Relaxed structures from a DFT study of these cases:
- HfCl4 adsorbed on Mo(110), with half a layer of O in threefold hollows (2×1)
- the reaction HfCl4 → HfCl3* + Cl* on Mo(110), with half a layer of O in threefold hollows (2×1)

They can include metastable forms and reference structures, such as a clean host or a free molecule. Learned potentials proposed many of the starting structures, and made any amorphous part.

A slab (Cl4HfMo64O8), relaxed in r2SCAN+rVV10 with the first 32 atoms held:
77
Lattice="10.8912 0 0 -3.6304 10.2683 0 0 0 27.5" pbc="T T F"
Mo 0.908 1.284 6
Mo 3.63 1.284 6
Mo 6.353 1.284 6
Mo 9.076 1.284 6
Mo 0 3.851 6
Mo 2.723 3.851 6
Mo 5.446 3.851 6
Mo 8.168 3.851 6
Mo -0.908 6.418 6
Mo 1.815 6.418 6
Mo 4.538 6.418 6
Mo 7.261 6.418 6
Mo -1.815 8.985 6
Mo 0.908 8.985 6
Mo 3.63 8.985 6
Mo 6.353 8.985 6
Mo 0 0 8.223
Mo 2.723 0 8.223
Mo 5.446 0 8.223
Mo 8.168 0 8.223
Mo -0.908 2.567 8.223
Mo 1.815 2.567 8.223
Mo 4.538 2.567 8.223
Mo 7.261 2.567 8.223
Mo -1.815 5.134 8.223
Mo 0.908 5.134 8.223
Mo 3.63 5.134 8.223
Mo 6.353 5.134 8.223
Mo -2.723 7.701 8.223
Mo 0 7.701 8.223
Mo 2.723 7.701 8.223
Mo 5.446 7.701 8.223
Mo 3.633 1.305 10.441
Mo 9.06 1.293 10.413
Mo 2.708 3.866 10.42
Mo 8.151 3.872 10.417
Mo 1.793 6.429 10.427
Mo 7.254 6.439 10.437
Mo 0.891 8.998 10.433
Mo 6.355 8.988 10.428
Mo 0.916 1.301 10.469
Mo 6.347 1.293 10.491
Mo -0.018 3.864 10.479
Mo 5.448 3.867 10.479
Mo -0.926 6.442 10.5
Mo 4.537 6.421 10.476
Mo -1.828 8.999 10.495
Mo 3.62 8.986 10.476
Mo 10.752 0.072 12.622
Mo 9.863 2.668 12.603
Mo 3.509 5.147 12.63
Mo 8.964 5.206 12.635
Mo 2.571 7.789 12.624
Mo 2.764 0.02 12.656
Mo 5.388 0.025 12.688
Mo 1.768 2.547 12.658
Mo 7.276 2.534 12.663
Mo 4.389 2.661 12.681
Mo 0.918 5.108 12.699
Mo 6.358 5.073 12.667
Mo 5.425 7.624 12.671
Mo 0.013 7.676 12.703
Mo 7.989 7.728 12.725
Mo 4.566 10.221 12.658
O 6.879 0.914 13.798
O 0.392 3.488 13.806
O 5.905 3.489 13.815
O -0.515 6.04 13.815
O 4.887 5.994 13.786
O 4.019 8.562 13.785
O 1.398 0.909 13.95
O -1.2 8.661 14.044
Cl 4.222 0.935 14.68
Cl 9.718 0.312 15.089
Hf -2.487 9.621 15.236
Cl 7.313 7.417 15.264
Cl -1.74 10.097 17.386

A slab (Cl4HfMo64O8), relaxed in r2SCAN+rVV10 with the first 32 atoms held:
77
Lattice="10.8912 0 0 -3.6304 10.2683 0 0 0 27.5" pbc="T T F"
Mo 0.908 1.284 6
Mo 3.63 1.284 6
Mo 6.353 1.284 6
Mo 9.076 1.284 6
Mo 0 3.851 6
Mo 2.723 3.851 6
Mo 5.446 3.851 6
Mo 8.168 3.851 6
Mo -0.908 6.418 6
Mo 1.815 6.418 6
Mo 4.538 6.418 6
Mo 7.261 6.418 6
Mo -1.815 8.985 6
Mo 0.908 8.985 6
Mo 3.63 8.985 6
Mo 6.353 8.985 6
Mo 0 0 8.223
Mo 2.723 0 8.223
Mo 5.446 0 8.223
Mo 8.168 0 8.223
Mo -0.908 2.567 8.223
Mo 1.815 2.567 8.223
Mo 4.538 2.567 8.223
Mo 7.261 2.567 8.223
Mo -1.815 5.134 8.223
Mo 0.908 5.134 8.223
Mo 3.63 5.134 8.223
Mo 6.353 5.134 8.223
Mo -2.723 7.701 8.223
Mo 0 7.701 8.223
Mo 2.723 7.701 8.223
Mo 5.446 7.701 8.223
Mo 3.61 1.292 10.428
Mo 9.051 1.298 10.429
Mo 2.712 3.872 10.439
Mo 8.154 3.863 10.429
Mo 1.812 6.425 10.434
Mo 7.264 6.431 10.426
Mo 0.893 9.005 10.426
Mo 6.333 9.011 10.415
Mo 0.904 1.291 10.482
Mo 6.342 1.296 10.492
Mo -0.021 3.871 10.483
Mo 5.432 3.865 10.488
Mo -0.907 6.427 10.486
Mo 4.542 6.429 10.484
Mo -1.82 8.994 10.479
Mo 3.621 8.994 10.482
Mo 5.331 0.074 12.64
Mo 10.774 0.06 12.634
Mo 4.402 2.615 12.618
Mo 9.831 2.649 12.621
Mo 6.38 5.135 12.623
Mo 2.627 7.767 12.617
Mo 8.065 7.816 12.6
Mo 1.812 2.511 12.677
Mo 7.252 2.535 12.701
Mo 0.9 5.093 12.67
Mo 3.449 5.166 12.722
Mo 8.953 5.162 12.723
Mo 0.026 7.664 12.681
Mo 5.46 7.685 12.669
Mo -0.889 10.233 12.695
Mo 4.548 10.239 12.701
O 1.28 0.894 13.803
O 6.742 0.914 13.816
O 0.379 3.453 13.787
O -0.426 6.066 13.822
O -1.401 8.608 13.798
O 4.042 8.608 13.803
O 5.827 3.516 13.908
O 5.071 6.059 13.907
Cl 7.881 5.41 15.086
Cl 3.014 4.499 15.251
Hf 5.446 4.811 15.629
Cl 5.772 2.989 17.042
Cl 5.341 6.598 17.115

A slab (Cl4HfMo64O8), relaxed in r2SCAN+rVV10 with the first 32 atoms held:
77
Lattice="10.8912 0 0 -3.6304 10.2683 0 0 0 27.5" pbc="T T F"
Mo 0.908 1.284 6
Mo 3.63 1.284 6
Mo 6.353 1.284 6
Mo 9.076 1.284 6
Mo 0 3.851 6
Mo 2.723 3.851 6
Mo 5.446 3.851 6
Mo 8.168 3.851 6
Mo -0.908 6.418 6
Mo 1.815 6.418 6
Mo 4.538 6.418 6
Mo 7.261 6.418 6
Mo -1.815 8.985 6
Mo 0.908 8.985 6
Mo 3.63 8.985 6
Mo 6.353 8.985 6
Mo 0 0 8.223
Mo 2.723 0 8.223
Mo 5.446 0 8.223
Mo 8.168 0 8.223
Mo -0.908 2.567 8.223
Mo 1.815 2.567 8.223
Mo 4.538 2.567 8.223
Mo 7.261 2.567 8.223
Mo -1.815 5.134 8.223
Mo 0.908 5.134 8.223
Mo 3.63 5.134 8.223
Mo 6.353 5.134 8.223
Mo -2.723 7.701 8.223
Mo 0 7.701 8.223
Mo 2.723 7.701 8.223
Mo 5.446 7.701 8.223
Mo 3.615 1.293 10.413
Mo 9.078 1.305 10.441
Mo 2.705 3.872 10.417
Mo 8.153 3.866 10.42
Mo 1.809 6.44 10.437
Mo 7.239 6.429 10.427
Mo 0.909 8.988 10.428
Mo 6.336 8.998 10.433
Mo 0.901 1.293 10.491
Mo 6.362 1.3 10.469
Mo 0.003 3.867 10.478
Mo 5.428 3.863 10.479
Mo -0.909 6.421 10.475
Mo 4.52 6.441 10.501
Mo -1.826 8.987 10.476
Mo 3.618 8.999 10.496
Mo 5.306 0.072 12.622
Mo 4.417 2.667 12.603
Mo 8.955 5.147 12.629
Mo 3.519 5.206 12.635
Mo 8.017 7.79 12.624
Mo 8.207 0.019 12.657
Mo 10.832 0.025 12.688
Mo 1.83 2.534 12.663
Mo 7.214 2.548 12.658
Mo 9.834 2.661 12.681
Mo 0.913 5.072 12.666
Mo 6.364 5.109 12.698
Mo -0.021 7.623 12.67
Mo 2.542 7.727 12.726
Mo 5.46 7.676 12.703
Mo -0.88 10.221 12.657
O 1.433 0.913 13.797
O 0.46 3.489 13.816
O 5.837 3.488 13.805
O -0.558 5.994 13.785
O 4.931 6.041 13.814
O -1.426 8.562 13.785
O 6.844 0.909 13.951
O 4.246 8.661 14.045
Cl 9.668 0.935 14.682
Cl 4.275 0.312 15.093
Hf 2.96 9.621 15.238
Cl 1.87 7.416 15.265
Cl 3.712 10.094 17.387

A slab (Cl4HfMo64O8), relaxed in r2SCAN+rVV10 with the first 32 atoms held:
77
Lattice="10.8912 0 0 -3.6304 10.2683 0 0 0 27.5" pbc="T T F"
Mo 0.908 1.284 6
Mo 3.63 1.284 6
Mo 6.353 1.284 6
Mo 9.076 1.284 6
Mo 0 3.851 6
Mo 2.723 3.851 6
Mo 5.446 3.851 6
Mo 8.168 3.851 6
Mo -0.908 6.418 6
Mo 1.815 6.418 6
Mo 4.538 6.418 6
Mo 7.261 6.418 6
Mo -1.815 8.985 6
Mo 0.908 8.985 6
Mo 3.63 8.985 6
Mo 6.353 8.985 6
Mo 0 0 8.223
Mo 2.723 0 8.223
Mo 5.446 0 8.223
Mo 8.168 0 8.223
Mo -0.908 2.567 8.223
Mo 1.815 2.567 8.223
Mo 4.538 2.567 8.223
Mo 7.261 2.567 8.223
Mo -1.815 5.134 8.223
Mo 0.908 5.134 8.223
Mo 3.63 5.134 8.223
Mo 6.353 5.134 8.223
Mo -2.723 7.701 8.223
Mo 0 7.701 8.223
Mo 2.723 7.701 8.223
Mo 5.446 7.701 8.223
Mo 3.618 1.298 10.444
Mo 9.055 1.293 10.422
Mo 2.716 3.869 10.445
Mo 8.158 3.863 10.421
Mo 1.806 6.429 10.425
Mo 7.264 6.436 10.419
Mo 0.893 9.006 10.43
Mo 6.333 9.008 10.417
Mo 0.904 1.288 10.48
Mo 6.333 1.3 10.496
Mo -0.02 3.871 10.476
Mo 5.43 3.858 10.497
Mo -0.912 6.426 10.489
Mo 4.535 6.433 10.479
Mo -1.819 8.995 10.48
Mo 3.622 8.992 10.484
Mo 5.33 0.091 12.642
Mo 10.772 0.062 12.631
Mo 9.832 2.654 12.614
Mo 6.367 5.123 12.581
Mo 2.628 7.754 12.63
Mo 8.062 7.809 12.605
Mo 1.789 2.519 12.658
Mo 7.287 2.529 12.681
Mo 4.409 2.599 12.708
Mo 0.894 5.105 12.662
Mo 3.452 5.196 12.675
Mo 8.953 5.185 12.73
Mo 0.03 7.674 12.685
Mo 5.46 7.669 12.678
Mo -0.895 10.24 12.699
Mo 4.552 10.223 12.7
O 1.275 0.895 13.804
O 6.761 0.91 13.811
O 0.378 3.469 13.782
O -0.431 6.076 13.824
O -1.408 8.611 13.798
O 4.034 8.596 13.81
O 5.967 3.52 13.903
O 5.079 6.01 13.92
Cl 3.302 3.754 14.941
Cl 7.916 5.55 15.215
Hf 5.599 4.754 15.616
Cl 4.736 6.377 17.046
Cl 6.107 3.026 17.091

A slab (Cl4HfMo64O8), relaxed in r2SCAN+rVV10 with the first 32 atoms held:
77
Lattice="10.8912 0 0 -3.6304 10.2683 0 0 0 27.5" pbc="T T F"
Mo 0.908 1.284 6
Mo 3.63 1.284 6
Mo 6.353 1.284 6
Mo 9.076 1.284 6
Mo 0 3.851 6
Mo 2.723 3.851 6
Mo 5.446 3.851 6
Mo 8.168 3.851 6
Mo -0.908 6.418 6
Mo 1.815 6.418 6
Mo 4.538 6.418 6
Mo 7.261 6.418 6
Mo -1.815 8.985 6
Mo 0.908 8.985 6
Mo 3.63 8.985 6
Mo 6.353 8.985 6
Mo 0 0 8.223
Mo 2.723 0 8.223
Mo 5.446 0 8.223
Mo 8.168 0 8.223
Mo -0.908 2.567 8.223
Mo 1.815 2.567 8.223
Mo 4.538 2.567 8.223
Mo 7.261 2.567 8.223
Mo -1.815 5.134 8.223
Mo 0.908 5.134 8.223
Mo 3.63 5.134 8.223
Mo 6.353 5.134 8.223
Mo -2.723 7.701 8.223
Mo 0 7.701 8.223
Mo 2.723 7.701 8.223
Mo 5.446 7.701 8.223
Mo 3.609 1.302 10.449
Mo 9.053 1.292 10.413
Mo 2.708 3.858 10.448
Mo 8.151 3.868 10.417
Mo 1.808 6.43 10.428
Mo 7.264 6.447 10.426
Mo 0.898 9.009 10.428
Mo 6.343 8.989 10.438
Mo 0.889 1.276 10.462
Mo 6.339 1.299 10.492
Mo 5.409 3.841 10.456
Mo -0.01 3.862 10.472
Mo -0.924 6.436 10.499
Mo 4.523 6.435 10.471
Mo -1.812 8.999 10.485
Mo 3.634 8.987 10.483
Mo 6.298 5.079 12.507
Mo 5.354 0.105 12.641
Mo 10.794 0.105 12.602
Mo 9.849 2.646 12.596
Mo 2.625 7.752 12.622
Mo 1.809 2.555 12.705
Mo 4.468 2.613 12.694
Mo 7.286 2.553 12.68
Mo 0.863 5.125 12.652
Mo 3.452 5.187 12.686
Mo 8.919 5.184 12.731
Mo 0.039 7.698 12.672
Mo 5.484 7.7 12.703
Mo 8.067 7.75 12.72
Mo -0.895 10.248 12.688
Mo 4.555 10.233 12.69
O 1.297 0.881 13.816
O 6.784 0.921 13.817
O 0.338 3.484 13.773
O -0.46 6.112 13.802
O 4.036 8.604 13.807
O -1.336 8.652 13.819
O 5.023 5.978 13.909
O 6.07 3.584 14.021
Cl 3.205 3.459 14.66
Cl 7.076 7.619 15.233
Hf 6.386 5.198 15.289
Cl 8.655 4.488 15.548
Cl 5.228 4.855 17.27
